Relaxed structures from a DFT study of gaseous SiHMe2Cl; name: chlorodimethylsilane

They can include metastable forms and fragments. An ion may have rearranged or come apart. Learned potentials proposed many of the starting structures.

The cation of SiHMe2Cl (2 C, 1 Cl, 7 H and 1 Si atoms, charge +1, doublet), relaxed in ωB97X-D3(BJ):
11
pbc="F F F"
Si -0.68 -0.471 0.225
H -2.034 0.048 -0.027
C 0.21 1.469 0.799
H 0.045 1.949 -0.166
H -0.445 1.748 1.621
H 1.222 1.155 1.045
C 0.396 -1.016 -1.15
H 1.428 -1.165 -0.826
H 0.36 -0.31 -1.982
H 0.005 -1.981 -1.499
Cl -0.506 -1.426 1.96

The anion of SiHMe2Cl (2 C, 1 Cl, 7 H and 1 Si atoms, charge -1, doublet), relaxed in ωB97X-D3(BJ):
11
pbc="F F F"
Si -0.827 -0.244 0.227
H -1.976 0.337 -0.64
C 0.061 1.346 0.778
H 0.255 2.002 -0.079
H -0.546 1.9 1.501
H 1.006 1.089 1.261
C 0.258 -1.068 -1.101
H 1.203 -1.385 -0.657
H 0.457 -0.375 -1.928
H -0.236 -1.954 -1.512
Cl 0.345 -1.647 2.151
